Relaxed structures: P213 RhSi(110) on R-3c AlF3(10-14)

1 cell of RhSi(110) on 1 of AlF3(10-14), with [001] along [1-210]; the film is strained by +4.7% and +2.5% in the plane and −1.1% along its normal. The learned potential PET-MAD placed the film on the substrate, for up to three pairs of terminations. DFT then relaxed up to 6 Å on each side of the interface, with the rest of the substrate held and the rest of the film rigid, and the same atoms of each slab alone.

The interface (16 Al, 48 F, 16 Rh and 16 Si atoms), relaxed in r2SCAN+rVV10:
96
Lattice="4.7951 0 0 0 6.9255 0 0 0 48" pbc="T T F"
F 1.64 1.26 7.331
F 3.118 4.708 7.31
Al 2.352 1.037 8.8
Al 2.439 4.495 8.795
F 2.897 2.757 8.9
F 1.907 6.22 8.898
F 3.873 0.62 9.659
F 0.923 4.078 9.658
F 1.403 1.332 10.268
F 3.395 4.795 10.259
Al 4.773 0.869 11.226
F 4.292 2.608 11.247
Al 0.021 4.331 11.224
F 0.5 6.071 11.246
F 3.322 0.449 12.191
F 1.47 3.911 12.193
F 0.932 1.129 12.743
F 3.861 4.591 12.74
Al 2.398 0.713 13.72
F 2.882 2.445 13.72
Al 2.398 4.176 13.72
F 1.913 5.907 13.72
F 3.839 0.306 14.715
F 0.957 3.769 14.715
F 1.441 0.977 15.219
F 3.354 4.44 15.219
Al 0 0.571 16.214
F 4.311 2.302 16.214
Al 0 4.033 16.214
F 0.484 5.765 16.214
F 3.354 0.164 17.209
F 1.441 3.627 17.209
F 0.957 0.835 17.713
F 3.839 4.298 17.713
Al 2.398 0.428 18.709
F 2.882 2.159 18.709
Al 2.398 3.891 18.709
F 1.913 5.622 18.709
F 3.839 0.021 19.704
F 0.957 3.484 19.704
F 1.441 0.692 20.208
F 3.354 4.155 20.208
Al 0 0.285 21.203
F 4.311 2.017 21.203
Al 0 3.748 21.203
F 0.484 5.479 21.203
F 1.48 3.343 22.143
F 3.353 6.801 22.215
F 0.962 0.543 22.713
F 3.864 4.016 22.716
Al 2.387 0.132 23.744
F 2.875 1.869 23.706
Al 2.403 3.596 23.656
F 1.906 5.318 23.719
F 0.895 3.146 24.533
F 3.851 6.667 24.701
F 1.373 0.384 25.249
F 3.296 3.839 25.219
Al 0.019 3.357 26.024
F 4.151 1.727 26.17
F 0.376 5.071 26.249
Al 4.733 6.878 26.342
F 2.968 6.161 26.826
F 1.45 2.911 26.97
Si 2.585 6.51 28.452
Si 1.622 2.447 28.814
Rh 0.366 0.286 28.91
Rh 3.928 2.921 29.553
Rh 1.7 4.722 29.751
Si 4.15 5.245 30.114
Rh 2.791 0.455 30.607
Si 0.171 1.358 31.095
Si 2.591 3.044 31.477
Rh 0.311 3.818 32.059
Si 1.748 5.823 32.098
Rh 4.002 6.505 32.906
Rh 1.655 1.283 32.997
Si 4.135 1.93 33.685
Rh 2.754 3.917 33.691
Si 0.158 4.791 34.273
Si 2.552 6.492 34.745
Rh 0.354 0.441 35.329
Si 1.737 2.429 35.334
Rh 3.971 3.035 36.079
Rh 1.571 4.761 36.131
Rh 2.75 0.435 36.946
Si 4.156 5.439 36.942
Si 0.188 1.313 37.539
Si 2.563 3.203 37.992
Rh 0.306 3.921 38.494
Si 1.798 6.067 38.859
Rh 4.162 6.623 39.33
Rh 1.639 1.5 39.384
Si 4.067 2.058 39.96
Rh 2.743 4.181 40.118
Si 0.324 4.83 40.654

The strained slab of P213 RhSi(110) alone (16 Rh and 16 Si atoms), relaxed in r2SCAN+rVV10:
32
Lattice="4.7951 0 0 0 6.9255 0 0 0 25.6" pbc="T T F"
Si 2.693 6.478 6.682
Rh 0.29 0.165 7.221
Si 1.665 2.318 7.299
Rh 4.036 2.852 7.946
Rh 1.764 4.656 8.003
Si 4.179 5.194 8.427
Rh 2.683 0.475 8.855
Si 0.195 1.182 9.327
Si 2.56 3.038 9.761
Rh 0.343 3.915 10.366
Si 1.766 5.833 10.37
Rh 3.991 6.54 11.166
Rh 1.609 1.322 11.275
Si 4.13 1.948 11.976
Rh 2.749 3.935 11.982
Si 0.153 4.809 12.564
Si 2.547 6.511 13.036
Rh 0.349 0.459 13.619
Si 1.732 2.447 13.624
Rh 3.967 3.053 14.37
Rh 1.566 4.779 14.421
Rh 2.745 0.453 15.237
Si 4.151 5.457 15.232
Si 0.183 1.331 15.829
Si 2.558 3.221 16.282
Rh 0.301 3.939 16.785
Si 1.793 6.085 17.15
Rh 4.157 6.641 17.621
Rh 1.635 1.518 17.674
Si 4.062 2.076 18.25
Rh 2.738 4.199 18.408
Si 0.319 4.848 18.944

The interface (16 Al, 48 F, 16 Rh and 16 Si atoms), relaxed in r2SCAN+rVV10:
96
Lattice="4.7951 0 0 0 6.9255 0 0 0 48" pbc="T T F"
F 2.07 1.108 6.986
F 3.202 4.782 7.223
Al 2.38 1 8.596
F 2.834 2.754 8.716
Al 2.411 4.502 8.653
F 1.82 6.205 8.737
F 3.875 0.606 9.491
F 0.88 4.073 9.49
F 1.381 1.327 10.043
F 3.361 4.785 10.123
Al 4.777 0.862 11.056
F 4.283 2.594 11.075
Al 0.012 4.321 11.066
F 0.49 6.06 11.088
F 3.314 0.455 12.024
F 1.481 3.909 12.025
F 0.957 1.135 12.554
F 3.853 4.587 12.58
Al 2.398 0.713 13.559
F 2.882 2.445 13.559
Al 2.398 4.176 13.559
F 1.913 5.907 13.559
F 3.839 0.306 14.555
F 0.957 3.769 14.555
F 1.441 0.977 15.059
F 3.354 4.44 15.059
Al 0 0.571 16.054
F 4.311 2.302 16.054
Al 0 4.033 16.054
F 0.484 5.765 16.054
F 3.354 0.164 17.049
F 1.441 3.627 17.049
F 0.957 0.835 17.553
F 3.839 4.298 17.553
Al 2.398 0.428 18.548
F 2.882 2.159 18.548
Al 2.398 3.891 18.548
F 1.913 5.622 18.548
F 3.839 0.021 19.543
F 0.957 3.484 19.543
F 1.441 0.692 20.047
F 3.354 4.155 20.047
Al 0 0.285 21.043
F 4.311 2.017 21.043
Al 0 3.748 21.043
F 0.484 5.479 21.043
F 1.441 3.343 22.032
F 3.339 6.792 22.006
F 3.815 4.01 22.543
F 0.931 0.544 22.569
Al 2.414 0.131 23.499
F 2.87 1.855 23.517
F 1.891 5.348 23.536
Al 2.372 3.598 23.573
F 0.878 3.238 24.481
F 3.856 6.56 24.49
F 1.565 0.386 25.088
F 3.317 3.863 25.073
F 4.171 1.628 25.83
Al 0.076 0.015 25.883
Al 4.763 3.376 26.111
F 0.377 5.218 26.103
F 1.445 2.801 26.822
F 0.311 0.27 27.588
Si 3.986 3.455 28.591
Rh 1.705 2.756 29.18
Si 0.289 0.345 29.453
Rh 2.66 6.783 29.998
Rh 0.153 5.001 30.135
Si 2.562 4.432 30.568
Rh 4.138 2.206 30.676
Si 1.782 1.687 31.236
Si 4.144 6.582 31.845
Si 0.198 3.752 32.375
Rh 1.615 5.707 32.439
Rh 2.781 3.071 33.131
Rh 0.369 1.373 33.228
Si 2.62 0.736 34.001
Rh 4.001 5.674 34.007
Si 1.802 4.8 34.589
Si 4.203 3.098 35.06
Si 0.223 0.237 35.649
Rh 1.606 2.225 35.644
Rh 0.389 4.83 36.446
Rh 2.784 6.556 36.394
Rh 4.005 2.231 37.261
Si 2.599 4.152 37.257
Si 1.772 1.352 37.854
Si 4.192 6.388 38.307
Rh 1.654 5.67 38.809
Si 0.162 3.524 39.175
Rh 2.593 2.968 39.645
Rh 0.32 1.165 39.699
Si 2.688 0.608 40.275
Rh 4.012 5.41 40.433
Si 1.636 4.761 40.969

The interface (16 Al, 48 F, 16 Rh and 16 Si atoms), relaxed in r2SCAN+rVV10:
96
Lattice="4.7951 0 0 0 6.9255 0 0 0 48" pbc="T T F"
F 2.829 4.644 7.035
F 1.798 1.222 7.098
Al 2.382 1.036 8.622
Al 2.395 4.487 8.607
F 2.905 2.762 8.739
F 1.914 6.228 8.743
F 3.902 0.614 9.472
F 0.896 4.067 9.474
F 1.41 1.339 10.08
F 3.389 4.794 10.053
Al 4.785 0.865 11.041
Al 0.007 4.33 11.036
F 4.296 2.599 11.071
F 0.505 6.067 11.059
F 3.327 0.437 12.003
F 1.463 3.915 12.011
F 3.845 4.593 12.546
F 0.936 1.125 12.555
Al 2.398 0.713 13.532
F 2.882 2.445 13.532
Al 2.398 4.176 13.532
F 1.913 5.907 13.532
F 3.839 0.306 14.528
F 0.957 3.769 14.528
F 1.441 0.977 15.032
F 3.354 4.44 15.032
Al 0 0.571 16.027
F 4.311 2.302 16.027
Al 0 4.033 16.027
F 0.484 5.765 16.027
F 3.354 0.164 17.022
F 1.441 3.627 17.022
F 0.957 0.835 17.526
F 3.839 4.298 17.526
Al 2.398 0.428 18.521
F 2.882 2.159 18.521
Al 2.398 3.891 18.521
F 1.913 5.622 18.521
F 3.839 0.021 19.516
F 0.957 3.484 19.516
F 1.441 0.692 20.02
F 3.354 4.155 20.02
Al 0 0.285 21.016
F 4.311 2.017 21.016
Al 0 3.748 21.016
F 0.484 5.479 21.016
F 1.417 3.335 22.025
F 3.501 6.833 22.204
F 1.101 0.594 22.405
F 3.817 4.016 22.505
Al 2.348 3.653 23.492
F 1.912 5.387 23.493
Al 2.405 0.197 23.619
F 2.879 1.941 23.613
F 0.932 3.305 24.586
F 1.132 0.495 24.793
F 3.284 3.994 24.964
F 3.592 6.798 24.976
Al 4.631 3.666 25.972
F 0.58 5.225 26.111
Al 0.198 0.143 26.288
F 4.593 1.976 26.317
F 1.702 0.354 27.13
F 3.586 3.989 27.385
Si 3.975 6.909 28.623
Si 3.18 4.012 29.231
Rh 1.777 6.148 29.28
Rh 0.688 3.487 29.988
Rh 3.176 1.713 30.067
Si 0.81 1.143 30.499
Rh 4.156 5.924 30.791
Si 1.606 5.184 31.352
Si 4.007 3.311 31.807
Si 3.206 0.52 32.38
Rh 1.78 2.45 32.427
Rh 0.618 6.751 33.193
Rh 3.043 5.049 33.253
Rh 4.193 2.426 34.017
Si 0.779 4.414 34.011
Si 1.597 1.553 34.599
Si 3.991 6.777 35.071
Si 3.176 3.915 35.659
Rh 1.793 5.903 35.655
Rh 0.616 3.309 36.405
Rh 3.01 1.582 36.456
Si 0.8 0.905 37.267
Rh 4.189 5.909 37.272
Si 1.628 5.03 37.864
Si 4.002 3.141 38.318
Rh 1.745 2.423 38.82
Si 3.237 0.277 39.185
Rh 3.079 4.843 39.709
Rh 0.806 6.646 39.656
Si 0.712 4.286 40.286
Rh 4.183 2.163 40.444
Si 1.763 1.514 40.979
